Relaxed point defects in Co3NiSi8 (Pm-3m)

Each is one defect in a periodic cell, named by the atoms that it adds and removes. Nearby atoms may have rearranged, and its site needn't be the most stable one. Unless it was free, the lattice is the bulk crystal's, which may come from another functional.

Pt in place of one Co atom (Co23Ni8PtSi64), relaxed in r2SCAN:
96
Lattice="10.6473 0 0 0 10.6473 0 0 0 10.6473" pbc="T T T"
Si 1.432 1.26 1.259
Si 4.002 1.341 1.341
Si 6.652 1.341 1.341
Si 9.222 1.26 1.26
Si 4.002 3.985 1.34
Si 6.651 3.985 1.341
Si 1.432 4.068 1.259
Si 9.221 4.067 1.259
Si 1.348 6.678 1.341
Si 3.993 6.676 1.337
Si 6.659 6.676 1.337
Si 9.304 6.678 1.341
Si 1.348 9.296 1.341
Si 3.993 9.298 1.337
Si 6.66 9.298 1.337
Si 9.304 9.296 1.341
Pt 0.003 2.665 2.664
Co 5.326 2.663 2.662
Co 2.687 5.342 2.663
Co 7.966 5.342 2.663
Co 0.002 7.987 2.662
Co 5.326 7.987 2.663
Co 2.686 10.632 2.663
Co 7.967 10.632 2.663
Si 4.002 1.341 3.985
Si 6.651 1.341 3.985
Si 4.002 3.985 3.985
Si 6.651 3.985 3.985
Si 1.348 6.678 3.984
Si 3.993 6.676 3.989
Si 6.659 6.676 3.989
Si 9.304 6.678 3.984
Si 1.348 9.296 3.984
Si 3.993 9.298 3.989
Si 6.66 9.298 3.989
Si 9.304 9.296 3.984
Si 1.432 1.26 4.067
Si 9.221 1.26 4.067
Si 1.433 4.068 4.068
Si 9.221 4.068 4.067
Co 2.687 2.663 5.342
Co 7.966 2.663 5.341
Ni 0.003 5.342 5.341
Ni 5.326 5.33 5.33
Co 2.667 7.987 5.328
Co 7.985 7.987 5.328
Ni 0.003 10.633 5.341
Ni 5.326 10.643 5.33
Si 1.348 1.342 6.677
Si 3.993 1.337 6.676
Si 6.659 1.337 6.675
Si 9.304 1.342 6.677
Si 1.348 3.984 6.677
Si 3.993 3.989 6.676
Si 6.659 3.989 6.675
Si 9.304 3.984 6.677
Si 1.349 6.674 6.673
Si 3.987 6.669 6.669
Si 6.666 6.669 6.669
Si 9.303 6.674 6.673
Si 1.35 9.3 6.673
Si 3.987 9.304 6.669
Si 6.665 9.304 6.669
Si 9.302 9.3 6.673
Co 0.002 2.663 7.986
Co 5.326 2.663 7.987
Co 2.667 5.329 7.986
Co 7.985 5.328 7.986
Co 0.002 7.987 7.987
Co 5.326 7.987 7.986
Co 2.667 10.645 7.986
Co 7.985 10.645 7.986
Si 1.348 1.342 9.296
Si 3.993 1.337 9.297
Si 6.659 1.337 9.298
Si 9.304 1.342 9.296
Si 1.348 3.984 9.296
Si 3.993 3.989 9.297
Si 6.66 3.989 9.298
Si 9.304 3.984 9.296
Si 1.349 6.674 9.3
Si 3.987 6.669 9.304
Si 6.665 6.669 9.304
Si 9.302 6.674 9.3
Si 1.35 9.3 9.3
Si 3.987 9.304 9.304
Si 6.665 9.304 9.304
Si 9.302 9.3 9.3
Co 2.686 2.663 10.632
Co 7.967 2.663 10.632
Ni 0.002 5.341 10.632
Ni 5.326 5.33 10.643
Co 2.667 7.987 10.645
Co 7.985 7.987 10.645
Ni 0.003 10.633 10.632
Ni 5.326 10.643 10.643

Pt in place of one Ni atom (Co24Ni7PtSi64), relaxed in r2SCAN:
96
Lattice="10.6473 0 0 0 10.6473 0 0 0 10.6473" pbc="T T T"
Pt 0 0 0
Ni 5.324 0 0
Co 2.683 2.683 0
Co 7.965 2.683 0
Ni 0 5.324 0
Ni 5.324 5.324 0
Co 2.683 7.965 0
Co 7.965 7.965 0
Si 3.992 1.344 1.344
Si 6.655 1.344 1.344
Si 1.344 3.992 1.344
Si 3.99 3.99 1.35
Si 6.657 3.99 1.35
Si 9.303 3.992 1.344
Si 1.344 6.655 1.344
Si 3.99 6.657 1.35
Si 6.657 6.657 1.35
Si 9.303 6.655 1.344
Si 3.992 9.303 1.344
Si 6.655 9.303 1.344
Si 1.412 1.412 1.412
Si 9.235 1.412 1.412
Si 1.412 9.235 1.412
Si 9.235 9.235 1.412
Co 2.683 0 2.683
Co 7.965 0 2.683
Co 0 2.683 2.683
Co 5.324 2.666 2.666
Co 2.666 5.324 2.666
Co 7.981 5.324 2.666
Co 0 7.965 2.683
Co 5.324 7.981 2.666
Si 1.344 1.344 3.992
Si 3.99 1.35 3.99
Si 6.657 1.35 3.99
Si 9.303 1.344 3.992
Si 1.35 3.99 3.99
Si 3.984 3.984 3.984
Si 6.663 3.984 3.984
Si 9.298 3.99 3.99
Si 1.35 6.657 3.99
Si 3.984 6.663 3.984
Si 6.663 6.663 3.984
Si 9.298 6.657 3.99
Si 1.344 9.303 3.992
Si 3.99 9.298 3.99
Si 6.657 9.298 3.99
Si 9.303 9.303 3.992
Ni 0 0 5.324
Ni 5.324 0 5.324
Co 2.666 2.666 5.324
Co 7.981 2.666 5.324
Ni 0 5.324 5.324
Ni 5.324 5.324 5.324
Co 2.666 7.981 5.324
Co 7.981 7.981 5.324
Si 1.344 1.344 6.655
Si 3.99 1.35 6.657
Si 6.657 1.35 6.657
Si 9.303 1.344 6.655
Si 1.35 3.99 6.657
Si 3.984 3.984 6.663
Si 6.663 3.984 6.663
Si 9.298 3.99 6.657
Si 1.35 6.657 6.657
Si 3.984 6.663 6.663
Si 6.663 6.663 6.663
Si 9.298 6.657 6.657
Si 1.344 9.303 6.655
Si 3.99 9.298 6.657
Si 6.657 9.298 6.657
Si 9.303 9.303 6.655
Co 2.683 0 7.965
Co 7.965 0 7.965
Co 0 2.683 7.965
Co 5.324 2.666 7.981
Co 2.666 5.324 7.981
Co 7.981 5.324 7.981
Co 0 7.965 7.965
Co 5.324 7.981 7.981
Si 1.412 1.412 9.235
Si 9.235 1.412 9.235
Si 1.412 9.235 9.235
Si 9.235 9.235 9.235
Si 3.992 1.344 9.303
Si 6.655 1.344 9.303
Si 1.344 3.992 9.303
Si 3.99 3.99 9.298
Si 6.657 3.99 9.298
Si 9.303 3.992 9.303
Si 1.344 6.655 9.303
Si 3.99 6.657 9.298
Si 6.657 6.657 9.298
Si 9.303 6.655 9.303
Si 3.992 9.303 9.303
Si 6.655 9.303 9.303

Pt in place of one Si atom (Co24Ni8PtSi63), relaxed in r2SCAN:
96
Lattice="10.6473 0 0 0 10.6473 0 0 0 10.6473" pbc="T T T"
Ni 5.323 0 0
Co 7.994 2.667 -0.001
Ni 0.001 5.322 0
Co 2.668 7.993 -0.001
Pt 1.318 1.317 1.317
Si 4.004 1.344 1.344
Si 6.67 1.345 1.345
Si 9.297 1.341 1.34
Si 1.346 4.003 1.344
Si 4.01 4.009 1.341
Si 6.668 3.988 1.344
Si 1.347 6.669 1.345
Si 3.99 6.667 1.344
Si 6.668 6.667 1.344
Si 9.303 6.667 1.344
Si 1.342 9.296 1.34
Si 6.668 9.302 1.344
Si 9.281 9.28 1.346
Si 9.287 4.004 1.352
Si 4.005 9.286 1.352
Co 7.994 0 2.667
Co 5.323 2.668 2.668
Co 10.607 2.716 2.715
Co 2.669 5.322 2.668
Co 7.982 5.332 2.667
Co 0.001 7.993 2.667
Co 5.333 7.981 2.667
Co 2.717 10.606 2.715
Si 1.346 1.344 4.002
Si 4.01 1.342 4.009
Si 6.668 1.345 3.988
Si 9.287 1.352 4.004
Si 1.343 4.009 4.008
Si 3.992 3.991 3.991
Si 6.667 3.985 3.985
Si 9.293 3.998 3.997
Si 1.346 6.667 3.988
Si 3.986 6.666 3.985
Si 6.668 6.667 3.984
Si 9.306 6.67 3.985
Si 1.354 9.286 4.004
Si 3.999 9.292 3.997
Si 6.671 9.305 3.985
Si 9.298 9.297 3.992
Ni 0.001 0 5.321
Co 2.669 2.668 5.321
Co 7.982 2.668 5.331
Ni 5.33 5.328 5.328
Ni 10.645 5.333 5.332
Co 2.669 7.981 5.331
Co 7.984 7.983 5.328
Ni 5.334 10.644 5.332
Si 1.347 1.345 6.669
Si 3.99 1.345 6.666
Si 6.668 1.344 6.667
Si 9.303 1.345 6.666
Si 1.346 3.988 6.666
Si 3.986 3.985 6.665
Si 6.668 3.985 6.667
Si 9.306 3.985 6.67
Si 1.345 6.667 6.667
Si 3.986 6.667 6.667
Si 6.668 6.667 6.667
Si 9.307 6.666 6.665
Si 1.346 9.302 6.666
Si 3.986 9.305 6.67
Si 6.667 9.306 6.665
Si 9.307 9.306 6.659
Co 2.668 0 7.992
Co 0.001 2.667 7.992
Co 5.333 2.668 7.98
Co 2.669 5.332 7.98
Co 7.984 5.329 7.983
Co 5.33 7.983 7.983
Co 10.645 7.98 7.979
Co 7.981 10.644 7.979
Si 1.342 1.341 9.296
Si 6.668 1.345 9.301
Si 9.281 1.347 9.279
Si 4.005 1.353 9.285
Si 1.354 4.004 9.285
Si 3.999 3.998 9.291
Si 6.671 3.985 9.304
Si 9.298 3.993 9.297
Si 1.346 6.667 9.301
Si 3.986 6.67 9.304
Si 6.667 6.666 9.305
Si 9.307 6.66 9.306
Si 1.348 9.28 9.279
Si 3.994 9.297 9.297
Si 6.661 9.306 9.306
Si 9.282 9.281 9.28
Co 2.717 2.716 10.606
Ni 5.334 5.333 10.643
Co 7.981 7.98 10.644
Ni 10.576 10.575 10.574
